Relaxed structures: P4mm PbTiO3(100) on P-3m1 CaZn2As2(10-11)

4 cells of PbTiO3(100) on 2 of CaZn2As2(10-11), with [001] along [1-210]; the film is strained by +0.5% and +0.0% in the plane and +0.0% along its normal. The learned potential PET-MAD placed the film on the substrate, for up to three pairs of terminations. DFT then relaxed up to 6 Å on each side of the interface, with the rest of the substrate held and the rest of the film rigid, and the same atoms of each slab alone.

The interface (28 As, 14 Ca, 60 O, 20 Pb, 20 Ti and 28 Zn atoms), relaxed in r2SCAN+rVV10:
170
Lattice="4.1336 0 0 0 15.6584 0 0 0 53.76" pbc="T T F"
Zn 4.13 2.436 7.072
Zn 2.063 10.265 7.072
As 2.062 3.704 7.191
As 4.129 11.533 7.191
Ca 4.125 5.819 7.513
Ca 2.058 13.649 7.513
As 4.125 0.099 7.637
As 2.058 7.928 7.637
Zn 2.06 1.232 8.541
Zn 4.127 9.061 8.541
Zn 2.067 4.061 9.692
Zn 0 11.891 9.692
As 4.131 5.314 10.422
As 2.064 13.143 10.422
Ca 2.063 7.471 10.661
Ca 4.13 15.301 10.661
As 2.064 1.788 10.944
As 4.131 9.617 10.944
Zn 0 3.026 11.608
Zn 2.067 10.855 11.608
Zn 0 5.731 12.901
Zn 2.067 13.56 12.901
As 2.067 6.963 13.609
As 0 14.792 13.609
Ca 2.067 1.282 13.846
Ca 0 9.111 13.846
As 0 3.43 14.084
As 2.067 11.259 14.084
Zn 2.067 4.662 14.792
Zn 0 12.492 14.792
Zn 2.067 7.367 16.084
Zn 0 15.197 16.084
As 2.067 0.77 16.793
As 0 8.6 16.793
Ca 0 2.919 17.03
Ca 2.067 10.748 17.03
As 2.067 5.067 17.267
As 0 12.896 17.267
Zn 0 6.299 17.975
Zn 2.067 14.129 17.975
Zn 2.067 1.175 19.268
Zn 0 9.004 19.268
As 0 2.407 19.976
As 2.067 10.236 19.976
Ca 2.067 4.556 20.214
Ca 0 12.385 20.214
As 0 6.704 20.451
As 2.067 14.533 20.451
Zn 0 0.107 21.159
Zn 2.067 7.936 21.159
Zn 0 2.812 22.452
Zn 2.067 10.641 22.452
As 0.037 11.889 23.147
As 2.024 4.065 23.158
Ca 4.062 6.233 23.409
Ca 2.129 14.042 23.391
As 0.074 0.502 23.641
As 1.992 8.325 23.61
Zn 4.051 9.489 24.201
Zn 2.158 1.75 24.265
Zn 0.031 12.433 25.543
Zn 1.917 4.634 25.59
As 3.9 5.797 26.41
As 2.22 13.58 26.47
As 3.915 9.969 26.62
Ca 0.106 0.055 26.709
As 2.134 2.203 26.696
Zn 1.869 11.202 26.946
Zn 0.073 3.507 27.216
Ca 1.55 7.777 27.651
O 3.528 15.594 29.01
O 1.643 5.887 29.133
O 3.66 7.756 29.062
O 3.633 3.779 29.225
Ti 3.404 5.781 29.225
O 1.619 9.626 29.223
Ti 3.396 9.768 29.304
O 3.483 11.718 29.341
Ti 3.123 13.626 29.295
Ti 3.149 1.812 29.357
O 1.39 13.653 29.461
O 1.424 1.817 29.569
Pb 1.077 3.787 31.138
O 3.652 5.816 31.141
Pb 1.068 11.761 31.147
O 3.535 1.825 31.237
O 3.665 9.651 31.19
O 3.498 13.714 31.208
Pb 1.047 15.567 31.186
Pb 1.124 7.753 31.256
O 3.582 3.84 33.119
O 1.523 5.804 33.124
Ti 3.296 5.8 33.128
O 3.618 7.739 33.126
O 1.52 9.68 33.135
Ti 3.293 9.745 33.141
O 3.566 11.663 33.112
O 1.46 13.605 33.149
O 1.471 1.885 33.158
Ti 3.247 1.896 33.165
Ti 3.241 13.663 33.154
O 3.538 15.578 33.199
Pb 1.048 0.012 35.08
O 3.591 1.846 35.083
Pb 1.048 3.927 35.08
O 3.591 5.76 35.083
Pb 1.048 7.842 35.08
O 3.591 9.675 35.083
Pb 1.048 11.756 35.08
O 3.591 13.589 35.083
O 1.496 1.822 37.031
Ti 3.268 1.939 37.029
O 3.581 3.818 37.029
O 1.496 5.736 37.031
Ti 3.268 5.853 37.029
O 3.581 7.733 37.029
O 1.496 9.651 37.031
Ti 3.268 9.768 37.029
O 3.581 11.647 37.029
O 1.496 13.566 37.031
Ti 3.268 13.683 37.029
O 3.581 15.562 37.029
Pb 1.048 0.012 38.976
O 3.591 1.846 38.979
Pb 1.048 3.927 38.976
O 3.591 5.76 38.979
Pb 1.048 7.842 38.976
O 3.591 9.675 38.979
Pb 1.048 11.756 38.976
O 3.591 13.589 38.979
O 1.496 1.822 40.928
Ti 3.268 1.939 40.925
O 3.581 3.818 40.926
O 1.496 5.736 40.928
Ti 3.268 5.853 40.925
O 3.581 7.733 40.926
O 1.496 9.651 40.928
Ti 3.268 9.768 40.925
O 3.581 11.647 40.926
O 1.496 13.566 40.928
Ti 3.268 13.683 40.925
O 3.581 15.562 40.926
Pb 1.03 3.888 42.83
Pb 1.03 7.803 42.83
Pb 1.03 11.717 42.83
Pb 1.03 15.632 42.83
O 3.602 1.857 42.855
O 3.602 5.772 42.855
O 3.602 9.686 42.855
O 3.602 13.601 42.855
O 1.482 1.858 44.846
O 3.613 3.829 44.823
O 1.482 5.772 44.846
O 3.613 7.744 44.823
O 1.482 9.687 44.846
O 3.613 11.658 44.823
O 1.482 13.602 44.846
O 3.613 15.573 44.823
Ti 3.256 1.882 44.855
Ti 3.256 5.796 44.855
Ti 3.256 9.711 44.855
Ti 3.256 13.626 44.855
O 3.628 1.875 46.701
Pb 0.868 3.855 46.685
O 3.628 5.79 46.701
Pb 0.868 7.77 46.685
O 3.628 9.705 46.701
Pb 0.868 11.684 46.685
O 3.628 13.619 46.701
Pb 0.868 15.599 46.685

The strained slab of P4mm PbTiO3(100) alone (60 O, 20 Pb and 20 Ti atoms), relaxed in r2SCAN+rVV10:
100
Lattice="4.1336 0 0 0 15.6584 0 0 0 30.72" pbc="T T F"
O 3.541 3.831 6.616
O 3.541 11.66 6.617
O 1.503 1.865 6.737
O 1.502 5.798 6.743
O 3.543 7.741 6.673
O 1.502 9.694 6.737
O 1.502 13.626 6.744
O 3.543 15.57 6.674
Ti 3.272 1.917 6.817
Ti 3.27 5.776 6.82
Ti 3.272 9.746 6.817
Ti 3.27 13.606 6.82
Pb 1.138 7.768 8.38
Pb 1.138 15.597 8.38
O 3.542 1.9 8.621
Pb 1.097 3.854 8.572
O 3.539 5.752 8.625
O 3.541 9.729 8.621
Pb 1.096 11.683 8.57
O 3.539 13.582 8.625
O 1.482 1.885 10.582
Ti 3.249 1.9 10.611
O 3.568 3.825 10.58
O 1.482 5.771 10.58
Ti 3.25 5.842 10.61
O 3.546 7.744 10.586
O 1.481 9.714 10.582
Ti 3.248 9.73 10.611
O 3.568 11.655 10.579
O 1.481 13.601 10.581
Ti 3.249 13.671 10.61
O 3.545 15.573 10.587
Pb 1.03 0.01 12.517
O 3.573 1.843 12.52
Pb 1.03 3.924 12.517
O 3.573 5.757 12.52
Pb 1.03 7.839 12.517
O 3.573 9.672 12.52
Pb 1.03 11.753 12.517
O 3.573 13.586 12.52
O 1.478 1.819 14.469
Ti 3.25 1.936 14.466
O 3.563 3.816 14.467
O 1.478 5.734 14.469
Ti 3.25 5.851 14.466
O 3.563 7.73 14.467
O 1.478 9.648 14.469
Ti 3.25 9.765 14.466
O 3.563 11.645 14.467
O 1.478 13.563 14.469
Ti 3.25 13.68 14.466
O 3.563 15.559 14.467
Pb 1.03 0.01 16.414
O 3.573 1.843 16.416
Pb 1.03 3.924 16.414
O 3.573 5.757 16.416
Pb 1.03 7.839 16.414
O 3.573 9.672 16.416
Pb 1.03 11.753 16.414
O 3.573 13.586 16.416
O 1.478 1.819 18.365
Ti 3.25 1.936 18.362
O 3.563 3.816 18.363
O 1.478 5.734 18.365
Ti 3.25 5.851 18.362
O 3.563 7.73 18.363
O 1.478 9.648 18.365
Ti 3.25 9.765 18.362
O 3.563 11.645 18.363
O 1.478 13.563 18.365
Ti 3.25 13.68 18.362
O 3.563 15.559 18.363
O 3.584 1.854 20.293
Pb 1.012 3.886 20.268
O 3.584 5.769 20.293
Pb 1.012 7.8 20.268
O 3.584 9.684 20.293
Pb 1.012 11.715 20.268
O 3.584 13.598 20.293
Pb 1.012 15.629 20.268
O 1.464 1.855 22.283
Ti 3.238 1.879 22.293
O 3.595 3.826 22.261
O 1.464 5.77 22.283
Ti 3.238 5.794 22.293
O 3.595 7.741 22.261
O 1.464 9.684 22.283
Ti 3.238 9.708 22.293
O 3.595 11.656 22.261
O 1.464 13.599 22.283
Ti 3.238 13.623 22.293
O 3.595 15.57 22.261
O 3.61 1.873 24.138
Pb 0.85 3.852 24.122
O 3.61 5.787 24.138
Pb 0.85 7.767 24.122
O 3.61 9.702 24.138
Pb 0.85 11.682 24.122
O 3.61 13.616 24.138
Pb 0.85 15.596 24.122

The interface (28 As, 14 Ca, 60 O, 20 Pb, 20 Ti and 28 Zn atoms), relaxed in r2SCAN+rVV10:
170
Lattice="4.1336 0 0 0 15.6584 0 0 0 53.76" pbc="T T F"
Zn 4.13 2.436 6.966
Zn 2.063 10.265 6.966
As 2.062 3.704 7.085
As 4.129 11.533 7.085
Ca 4.125 5.819 7.407
Ca 2.058 13.649 7.407
As 4.125 0.099 7.531
As 2.058 7.928 7.531
Zn 2.06 1.232 8.435
Zn 4.127 9.061 8.435
Zn 2.067 4.061 9.586
Zn 0 11.891 9.586
As 4.131 5.314 10.316
As 2.064 13.143 10.316
Ca 2.063 7.471 10.555
Ca 4.13 15.301 10.555
As 2.064 1.788 10.838
As 4.131 9.617 10.838
Zn 0 3.026 11.502
Zn 2.067 10.855 11.502
Zn 0 5.731 12.795
Zn 2.067 13.56 12.795
As 2.067 6.963 13.503
As 0 14.792 13.503
Ca 2.067 1.282 13.74
Ca 0 9.111 13.74
As 0 3.43 13.977
As 2.067 11.259 13.977
Zn 2.067 4.662 14.686
Zn 0 12.492 14.686
Zn 2.067 7.367 15.978
Zn 0 15.197 15.978
As 2.067 0.77 16.687
As 0 8.6 16.687
Ca 0 2.919 16.924
Ca 2.067 10.748 16.924
As 2.067 5.067 17.161
As 0 12.896 17.161
Zn 0 6.299 17.869
Zn 2.067 14.129 17.869
Zn 2.067 1.175 19.162
Zn 0 9.004 19.162
As 0 2.407 19.87
As 2.067 10.236 19.87
Ca 2.067 4.556 20.108
Ca 0 12.385 20.108
As 0 6.704 20.345
As 2.067 14.533 20.345
Zn 0 0.107 21.053
Zn 2.067 7.936 21.053
Zn 0 2.812 22.346
Zn 2.067 10.641 22.346
As 2.045 4.068 23.009
As 0.017 11.893 23.012
Ca 4.088 6.222 23.3
Ca 2.107 14.051 23.286
As 0.081 0.507 23.55
As 1.979 8.34 23.552
Zn 2.161 1.743 24.131
Zn 4.029 9.574 24.167
Zn 2.059 4.595 25.415
Zn 4.123 12.391 25.424
As 4.058 5.706 26.315
As 2.122 13.535 26.262
As 2.458 2.227 26.554
As 3.785 10.034 26.602
Ca 0.413 0.074 26.845
Ca 1.709 7.889 26.784
Zn 0.465 3.482 27.316
Zn 1.644 11.278 27.259
O 1.409 7.636 29.206
O 1.126 15.489 29.228
O 1.13 3.693 29.287
Pb 2.789 5.605 29.312
O 1.398 11.566 29.287
Pb 2.743 13.551 29.26
Pb 2.718 1.755 29.45
Pb 3.081 9.589 29.546
Ti 0.993 7.609 31.126
Ti 0.854 3.729 31.207
O 3.201 3.727 31.206
O 1.215 5.664 31.198
O 3.33 7.579 31.154
O 1.246 9.575 31.201
O 3.328 11.533 31.206
Ti 0.984 11.572 31.186
O 1.23 13.513 31.197
O 3.217 15.444 31.221
Ti 0.861 15.451 31.167
O 1.15 1.755 31.253
O 1.274 7.613 33.136
O 1.276 11.528 33.146
Pb 2.795 1.787 33.173
O 1.216 3.71 33.153
Pb 2.828 5.722 33.172
Pb 2.834 9.621 33.191
Pb 2.832 13.567 33.162
O 1.221 15.433 33.151
O 1.227 1.74 35.081
O 3.275 3.658 35.083
Ti 0.913 3.775 35.08
O 1.227 5.654 35.081
O 3.275 7.572 35.083
Ti 0.913 7.689 35.08
O 1.227 9.569 35.081
O 3.275 11.487 35.083
Ti 0.913 11.604 35.08
O 1.227 13.483 35.081
O 3.275 15.402 35.083
Ti 0.913 15.519 35.08
Pb 2.827 1.848 37.028
O 1.237 3.682 37.031
Pb 2.827 5.763 37.028
O 1.237 7.596 37.031
Pb 2.827 9.678 37.028
O 1.237 11.511 37.031
Pb 2.827 13.592 37.028
O 1.237 15.425 37.031
O 1.227 1.74 38.978
O 3.275 3.658 38.98
Ti 0.913 3.775 38.977
O 1.227 5.654 38.978
O 3.275 7.572 38.98
Ti 0.913 7.689 38.977
O 1.227 9.569 38.978
O 3.275 11.487 38.98
Ti 0.913 11.604 38.977
O 1.227 13.483 38.978
O 3.275 15.402 38.98
Ti 0.913 15.519 38.977
Pb 2.827 1.848 40.925
O 1.237 3.682 40.927
Pb 2.827 5.763 40.925
O 1.237 7.596 40.927
Pb 2.827 9.678 40.925
O 1.237 11.511 40.927
Pb 2.827 13.592 40.925
O 1.237 15.425 40.927
Ti 0.911 3.756 42.836
Ti 0.911 7.67 42.836
Ti 0.911 11.585 42.836
Ti 0.911 15.5 42.836
O 1.226 1.75 42.858
O 3.28 3.707 42.858
O 1.226 5.665 42.858
O 3.28 7.621 42.858
O 1.226 9.58 42.858
O 3.28 11.536 42.858
O 1.226 13.494 42.858
O 3.28 15.45 42.858
O 1.202 3.704 44.817
O 1.202 7.619 44.817
O 1.202 11.533 44.817
O 1.202 15.448 44.817
Pb 2.899 1.784 44.965
Pb 2.899 5.699 44.965
Pb 2.899 9.613 44.965
Pb 2.899 13.528 44.965
Ti 0.925 3.735 46.623
Ti 0.925 7.65 46.623
Ti 0.925 11.565 46.623
Ti 0.925 15.479 46.623
O 3.291 3.711 46.708
O 3.291 7.626 46.708
O 3.291 11.54 46.708
O 3.291 15.455 46.708
O 1.195 1.749 46.803
O 1.195 5.663 46.803
O 1.195 9.578 46.803
O 1.195 13.492 46.803

The strained slab of P4mm PbTiO3(100) alone (60 O, 20 Pb and 20 Ti atoms), relaxed in r2SCAN+rVV10:
100
Lattice="4.1336 0 0 0 15.6584 0 0 0 30.72" pbc="T T F"
Pb 2.627 1.778 6.63
O 1.244 3.71 6.612
Pb 2.627 5.693 6.63
O 1.244 7.625 6.612
Pb 2.627 9.608 6.63
O 1.244 11.54 6.612
Pb 2.627 13.522 6.63
O 1.244 15.454 6.612
O 1.241 1.754 8.493
Ti 0.886 3.722 8.457
O 3.236 3.697 8.463
O 1.241 5.668 8.493
Ti 0.886 7.637 8.457
O 3.236 7.612 8.464
O 1.241 9.583 8.493
O 3.236 11.527 8.463
Ti 0.886 11.551 8.457
O 1.241 13.497 8.493
O 3.236 15.441 8.463
Ti 0.886 15.466 8.457
Pb 2.794 1.81 10.481
O 1.226 3.697 10.456
Pb 2.794 5.724 10.481
O 1.226 7.611 10.456
Pb 2.794 9.639 10.481
O 1.226 11.526 10.456
Pb 2.794 13.554 10.481
O 1.226 15.44 10.456
O 1.207 1.74 12.386
O 3.256 3.659 12.388
Ti 0.894 3.776 12.385
O 1.207 5.655 12.386
O 3.256 7.573 12.388
Ti 0.894 7.69 12.385
O 1.207 9.57 12.386
O 3.256 11.488 12.388
Ti 0.894 11.605 12.385
O 1.207 13.484 12.386
O 3.256 15.402 12.388
Ti 0.894 15.519 12.385
Pb 2.807 1.849 14.333
O 1.218 3.682 14.336
Pb 2.807 5.764 14.333
O 1.218 7.597 14.336
Pb 2.807 9.678 14.333
O 1.218 11.512 14.336
Pb 2.807 13.593 14.333
O 1.218 15.426 14.336
O 1.207 1.74 16.282
O 3.256 3.659 16.284
Ti 0.894 3.776 16.282
O 1.207 5.655 16.282
O 3.256 7.573 16.284
Ti 0.894 7.69 16.282
O 1.207 9.57 16.282
O 3.256 11.488 16.284
Ti 0.894 11.605 16.282
O 1.207 13.484 16.282
O 3.256 15.402 16.284
Ti 0.894 15.519 16.282
Pb 2.807 1.849 18.229
O 1.218 3.682 18.232
Pb 2.807 5.764 18.229
O 1.218 7.597 18.232
Pb 2.807 9.678 18.229
O 1.218 11.512 18.232
Pb 2.807 13.593 18.229
O 1.218 15.426 18.232
Ti 0.891 3.757 20.141
Ti 0.891 7.671 20.141
Ti 0.891 11.586 20.141
Ti 0.891 15.5 20.141
O 1.207 1.751 20.163
O 3.261 3.708 20.163
O 1.207 5.666 20.163
O 3.261 7.622 20.163
O 1.207 9.58 20.163
O 3.261 11.537 20.163
O 1.207 13.495 20.163
O 3.261 15.451 20.163
O 1.182 3.705 22.122
O 1.182 7.62 22.122
O 1.182 11.534 22.122
O 1.182 15.449 22.122
Pb 2.879 1.785 22.27
Pb 2.879 5.699 22.27
Pb 2.879 9.614 22.27
Pb 2.879 13.529 22.27
Ti 0.905 3.736 23.928
Ti 0.905 7.651 23.928
Ti 0.905 11.565 23.928
Ti 0.905 15.48 23.928
O 3.271 3.712 24.013
O 3.271 7.626 24.013
O 3.271 11.541 24.013
O 3.271 15.456 24.013
O 1.175 1.749 24.108
O 1.175 5.664 24.108
O 1.175 9.579 24.108
O 1.175 13.493 24.108
